Relaxed surfaces of Sb3LaCa3 (R3c)

Miller indices refer to the conventional cell with roughly a = 13.4 Å, c = 8.2 Å. A slab's termination, or an adsorbate's site, needn't be the most stable one. Unless it was free, the lattice is the bulk crystal's, which may come from another functional.

A (02-21) slab (18 Ca, 6 La and 18 Sb atoms), relaxed in r2SCAN+rVV10 with the first 17 atoms held:
42
Lattice="9.5363 0 0 0.0017 9.5363 0 0 0 29.8906" pbc="T T F"
Ca 6.462 7.858 12.534
Ca 7.805 1.692 12.588
Sb 7.164 4.767 13.072
La 4.098 4.097 13.595
Ca 0.653 5.475 13.574
Sb 1.191 2.384 14.277
Sb 3.575 7.163 14.265
Ca 0.708 8.845 14.918
Ca 4.077 0.653 14.972
Sb 7.152 0.011 15.456
Ca 7.86 3.037 15.958
La 6.483 6.482 15.979
Sb 0.013 5.959 16.649
Sb 4.769 3.575 16.661
Ca 1.694 3.091 17.302
Ca 3.038 6.461 17.356
Sb 2.396 0 17.84
Ca 3.553 6.536 8.088
Sb 2.494 9.343 8.382
La 9.001 8.95 8.895
Ca 5.412 0.427 9.05
Sb 6.399 6.968 9.151
Sb 8.123 2.337 9.375
Ca 5.606 4.047 10.328
Ca 8.876 5.311 10.308
Sb 2.5 4.877 10.515
La 1.719 1.837 11.006
Ca 2.963 7.889 11.332
Sb 4.722 1.188 11.906
Sb 9.495 8.375 11.883
La 8.952 8.862 18.35
Ca 5.362 0.685 18.352
Sb 8.155 2.354 19.166
Sb 6.093 7.1 19.154
Ca 5.264 3.925 19.834
Ca 8.947 5.48 19.806
Sb 2.342 4.733 20.003
Ca 3.271 7.771 20.687
La 1.518 1.709 20.802
Sb 4.457 1.17 21.397
Sb 0.302 8.265 21.371
Ca 7.09 9.392 21.439

A (11-20) slab (12 Ca, 4 La and 12 Sb atoms), relaxed in r2SCAN+rVV10:
28
Lattice="8.2602 0 0 2.7534 7.7856 0 0 0 29.049" pbc="T T F"
Ca 8.641 6.688 8.144
Sb 2.316 4.443 8.622
Ca 3.162 1.394 9.046
Sb 6.06 6.044 9.458
Sb 6.223 1.429 10.086
Ca 3.129 7.175 10.413
La 8.41 3.864 10.858
La 4.386 3.913 11.145
Sb 2.042 1.519 12.024
Ca 7.29 7.26 12.177
Sb 10.254 5.782 12.877
Ca 7.261 1.4 13.549
Sb 6.204 4.402 13.676
Ca 4.47 6.972 14.471
Ca 3.093 3.079 14.578
Sb 4.827 0.51 15.373
Ca 8.637 5.293 15.5
Sb 8.877 1.889 16.172
Ca 5.913 3.367 16.872
Sb 3.419 5.412 17.025
La 3.01 0.02 17.904
La 9.787 7.757 18.191
Ca 1.753 3.282 18.636
Sb 7.6 5.322 18.963
Sb 4.683 2.151 19.591
Ca 4.539 5.287 20.003
Sb 0.939 0.55 20.427
Ca 7.264 2.795 20.905

A (02-21) slab (18 Ca, 6 La and 18 Sb atoms), relaxed in r2SCAN+rVV10 with the first 17 atoms held:
42
Lattice="9.5363 0 0 0.0017 9.5363 0 0 0 29.4608" pbc="T T F"
Ca 1.692 3.089 12.051
Ca 3.037 6.46 12.105
Sb 2.396 9.535 12.588
Ca 5.42 0.706 13.091
La 8.866 8.865 13.112
Sb 8.342 2.394 13.782
Sb 5.959 7.151 13.793
Ca 5.475 4.076 14.435
Ca 8.845 5.42 14.489
Sb 2.384 4.779 14.972
La 1.713 1.713 15.496
Ca 3.091 7.804 15.475
Sb 4.779 1.19 16.166
Sb 0.001 8.342 16.177
Ca 6.462 7.858 16.819
Ca 7.805 1.692 16.873
Sb 7.164 4.767 17.356
Sb 7.18 4.772 7.935
La 4.199 4.203 8.421
Ca 0.583 5.232 8.549
Sb 1.57 2.33 8.931
Sb 3.264 7.124 8.96
Ca 0.67 8.942 9.686
Ca 4.086 0.538 9.803
Sb 7.15 0.023 10.379
Ca 7.85 2.99 10.507
La 6.484 6.518 10.519
Sb 4.793 3.598 11.462
Sb 9.515 5.97 11.504
La 4.089 4.129 17.842
Ca 0.657 5.423 17.865
Sb 1.259 2.262 18.641
Sb 3.528 7.249 18.596
Ca 4.233 0.691 19.202
Ca 0.552 8.787 19.171
Sb 7.156 9.51 19.726
Ca 7.755 2.997 20.151
La 6.62 6.464 20.2
Sb 4.767 3.853 21.095
Sb 9.53 5.613 21.128
Ca 1.84 3.09 21.43
Ca 2.913 6.392 21.385

A (01-12) slab (18 Ca, 6 La and 18 Sb atoms), relaxed in r2SCAN+rVV10 with the first 18 atoms held:
42
Lattice="8.2582 0 0 0 13.4851 0 0 0 27.0307" pbc="T T F"
Ca 5.936 9.164 11.423
Ca 1.807 11.064 11.423
La 7.269 0 11.714
La 3.14 6.743 11.714
Sb 0.681 8.436 12.812
Sb 4.81 11.791 12.812
Ca 3.121 0.988 13.348
Sb 6.188 2.538 13.299
Sb 2.059 4.205 13.299
Ca 7.25 5.754 13.348
Sb 4.825 7.586 14.277
Sb 0.696 12.641 14.277
Ca 7.074 10.076 14.746
Ca 2.945 10.152 14.746
Ca 0.43 2.421 15.317
Ca 4.559 4.322 15.317
La 5.892 0 15.608
La 1.763 6.743 15.608
La 4.513 6.861 8.054
La 0.384 13.367 8.054
Sb 6.316 1.547 8.904
Sb 2.187 5.195 8.904
Ca 0.534 7.907 9.447
Sb 3.402 9.354 9.386
Sb 7.531 10.873 9.386
Ca 4.663 12.321 9.447
Sb 2.148 0.715 10.383
Sb 6.277 6.027 10.383
Ca 4.308 3.272 10.541
Ca 0.179 3.47 10.541
Sb 3.489 1.762 16.682
Sb 7.618 4.981 16.682
Ca 6.055 7.569 17.157
Ca 1.926 12.658 17.157
Sb 0.558 9.419 17.284
Sb 4.687 10.808 17.284
Sb 7.797 0.928 18.289
Sb 3.668 5.815 18.289
Ca 5.693 3.245 18.388
Ca 1.564 3.498 18.388
Ca 2.992 8.755 18.818
Ca 7.121 11.473 18.818

A (11-23) slab (30 Ca, 10 La and 30 Sb atoms), relaxed in r2SCAN+rVV10 with the first 31 atoms held:
70
Lattice="8.2582 0 0 -2.7521 20.599 0 0 0 29.832" pbc="T T F"
Ca 7.313 4.506 12.175
Ca 5.875 14.847 12.161
Sb 0.684 16.378 12.405
Ca 1.57 10.264 12.702
Ca 5.699 10.339 12.717
Sb 3.45 12.872 12.727
Sb 4.813 18.015 12.721
La 4.517 6.828 12.918
Sb 6.187 1.663 13.042
Ca 1.745 19.527 13.062
Sb 2.058 4.957 13.676
La 0.388 13.449 14.193
Sb 2.073 0.551 14.32
Ca 3.184 15.882 14.365
Ca 0.368 7.49 14.71
Ca -0.945 17.748 14.724
Sb 3.436 9.021 14.954
Ca 4.322 2.907 15.251
Ca 0.193 2.982 15.266
Sb 6.202 5.515 15.276
Sb -0.693 10.658 15.27
La 4.517 20.07 15.467
Ca 4.498 12.17 15.611
Sb 6.187 14.905 15.591
Sb 2.058 18.199 16.225
La 3.14 6.092 16.742
Ca 5.936 8.525 16.914
Sb 2.073 13.793 16.869
Ca 3.121 0.133 17.259
Ca 1.807 10.391 17.273
Sb 6.188 1.664 17.504
La 1.732 1.037 8.079
Sb 4.905 19.853 8.623
La 5.933 7.455 9.321
Sb 4.522 15.255 9.26
Ca 6.031 1.805 9.669
Sb 0.658 3.239 9.85
Ca 4.905 12.177 9.839
Ca -1.494 17.645 9.992
Sb 4.766 4.766 10.123
Ca 3.013 17.884 10.098
Sb 0.741 20.261 10.147
Sb 3.64 9.112 10.424
Ca 1.91 6.165 10.502
La 1.766 14.186 10.489
Sb -0.612 12.258 11.185
La 0.388 0.226 11.679
Ca 3.186 2.649 11.819
Sb -0.578 7.778 11.758
Sb 1.978 3.313 17.691
Ca 0.188 16.14 17.785
Ca 4.312 16.139 17.819
Sb -2.167 18.812 17.955
Ca 7.393 4.976 18.112
Sb 0.703 7.625 18.078
La -0.978 12.624 18.148
Sb 4.835 10.734 18.736
Ca 0.562 1.151 19.262
La 2.927 19.217 19.281
Sb 4.999 6.383 19.532
Ca 4.276 3.106 19.627
Ca 3.384 13.264 19.734
Sb 6.204 15.022 20.009
Ca 2.933 8.671 20.078
Ca 7.052 8.924 20.147
Sb 2.134 16.399 20.402
Sb 0.948 11.254 20.469
Sb 3.295 0.254 20.557
Ca -0.706 17.969 20.609
Ca 0.323 14.127 21.508

A (21-31) slab (18 Ca, 6 La and 18 Sb atoms), relaxed in r2SCAN+rVV10 with the first 16 atoms held:
42
Lattice="8.2582 0 0 -0.002 13.4876 0 0 0 27.2802" pbc="T T F"
La 7.269 2.423 11.713
Ca 3.121 4.332 11.674
Ca 5.697 10.126 12.223
Ca 1.568 10.087 12.289
Sb 3.433 7.593 12.741
Sb 7.563 12.642 12.757
Ca 1.807 0.961 13.665
Sb 4.81 2.527 13.729
Sb 0.696 4.221 13.725
La 5.892 5.795 13.66
Sb 7.577 8.437 14.21
Sb 3.434 11.809 14.201
Ca 5.936 0.011 15.311
Ca 1.743 6.716 15.333
La 4.515 9.167 15.606
Ca 0.366 11.077 15.567
La 1.57 8.84 8.071
Ca 4.307 3.286 8.628
Ca 0.187 3.578 8.593
Sb 6.437 1.118 8.723
Sb 2.311 5.878 8.7
Sb 3.342 10.747 9.674
Ca 4.725 7.683 9.816
Sb 7.5 9.362 9.845
La 0.323 12.565 9.752
Sb 2.074 1.73 10.32
Sb 6.211 5.076 10.392
Ca 4.498 13.397 11.077
Ca 0.467 6.75 11.345
Ca 7.195 3.21 16.084
Ca 2.908 3.288 16.441
Sb 0.831 0.716 16.604
Sb 4.819 6.002 16.797
Ca 7.458 7.934 17.499
La 3.295 12.432 17.53
Sb 6.147 10.899 17.619
Sb 1.986 9.471 17.69
Sb 0.576 5.071 18.139
Sb 4.991 1.663 18.188
Ca 7.303 13.364 18.824
Ca 2.78 6.902 18.876
Ca 6.06 4.34 19.081

A (12-32) slab (24 Ca, 8 La and 24 Sb atoms), relaxed in r2SCAN+rVV10 with the first 24 atoms held:
56
Lattice="9.5363 0 0 -4.7699 15.0774 0 0 0 26.8786" pbc="T T F"
La 7.823 1.083 11.12
La 0.67 8.622 11.12
Sb -3.575 14.319 11.225
Ca 5.459 4.987 11.303
Ca 3.074 12.457 11.337
Ca 1.731 2.396 11.536
Sb -2.396 7.914 11.591
Sb -0.001 11.696 11.593
Ca 4.115 8.167 12.42
Sb -1.191 3.78 12.726
Ca -0.708 14.407 13.027
Ca 1.677 5.169 13.877
Sb 4.755 10.931 13.852
Sb 2.383 14.695 13.864
La 5.438 2.592 14.136
La -1.715 10.13 14.136
Sb 1.193 8.289 14.241
Ca -4.079 14.034 14.319
Ca -1.694 6.427 14.353
Sb 2.372 1.883 14.606
Sb 4.768 5.665 14.609
Ca 1.73 11.443 14.552
Ca -0.653 2.137 15.436
Sb -1.192 12.827 15.742
Sb -2.189 11.868 7.813
Ca 6.796 2.286 7.915
Sb 0.202 7.926 7.925
Sb 5.771 5.29 8.055
Ca 0.86 11.071 8.238
La -4.32 14.193 8.167
La 3.154 7.254 8.305
Ca -2.72 8.604 8.381
Sb 0.288 2.37 8.584
Ca 3.175 3.577 8.641
Sb 2.165 14.118 8.551
Ca -0.752 14.076 9.513
Ca -0.653 5.31 9.585
Sb 3.717 9.912 9.678
Sb 4.747 1.878 10.811
Ca -3.043 11.202 10.796
Sb 2.354 5.67 10.907
Ca 4.033 8.387 16.102
Ca 1.907 14.199 16.927
Sb -0.258 4.757 17.031
Ca 3.026 0.373 17.134
Sb -2.337 8.84 17.089
La 5.321 11.69 17.074
La 2.953 4.15 17.192
Ca 0.776 7.706 17.364
Sb 5.629 2.169 17.514
Ca 6.286 5.76 17.61
Sb 2.407 10.915 17.653
Sb -4.679 14.856 17.709
Ca -0.5 11.071 18.084
Sb 3.503 6.715 18.644
Ca 8.374 2.358 18.813

A (13-41) slab (24 Ca, 8 La and 24 Sb atoms), relaxed in r2SCAN+rVV10 with the first 24 atoms held:
56
Lattice="9.5363 0 0 4.7716 15.079 0 0 0 26.9026" pbc="T T F"
Ca 5.42 0.45 11.089
Ca 3.091 7.939 11.106
Sb 8.342 2.271 11.21
Ca 5.475 4.073 11.298
Ca 7.807 11.63 11.349
La 13.636 14.23 11.544
Sb 2.384 4.91 11.586
Sb 9.537 8.671 11.602
Ca 6.462 8.415 12.364
Sb 10.729 12.819 12.733
La 1.713 2.167 13.052
Sb 4.779 1.882 13.853
Sb 7.164 5.653 13.851
Ca 4.079 11.397 13.94
Ca 10.19 6.482 14.104
Ca 7.861 13.971 14.121
Sb 3.575 8.303 14.226
Ca 10.244 10.105 14.313
Ca 7.805 2.583 14.365
La 4.098 5.183 14.559
Sb 7.154 10.942 14.601
Sb 4.77 14.703 14.618
Ca 11.232 14.447 15.379
Sb 10.727 3.772 15.748
Sb 9.726 4.806 7.867
Sb 12.104 8.667 7.981
Ca 9.158 14.398 7.987
Sb 8.169 11.26 8.112
Ca 7.521 2.473 8.198
Ca 3.317 5.526 8.298
La 9.116 7.919 8.396
Ca 5.482 9.329 8.45
Sb 4.525 2.456 8.585
Ca 5.565 12.934 8.585
Sb 12.189 14.174 8.594
Ca 1.586 2.502 9.404
Sb 6.113 6.684 9.717
La 11.237 11.216 9.676
Sb 7.159 14.707 10.815
Ca 8.864 5.357 10.9
Sb 4.721 10.956 10.973
La 6.391 8.156 16.147
Ca 4.243 2.37 16.929
Ca 7.77 4.859 17.008
Ca 5.304 12.523 17
Sb 9.558 7.851 17.077
Ca 0.61 1.129 17.16
Sb 11.669 11.931 17.169
Ca 3.048 8.946 17.356
La 8.519 10.983 17.619
Sb 8.008 14.389 17.638
Sb 7.19 1.688 17.722
Sb 4.798 5.608 17.701
Ca 1.853 5.572 18.056
Sb 5.786 9.967 18.643
La 10.781 14.274 18.986
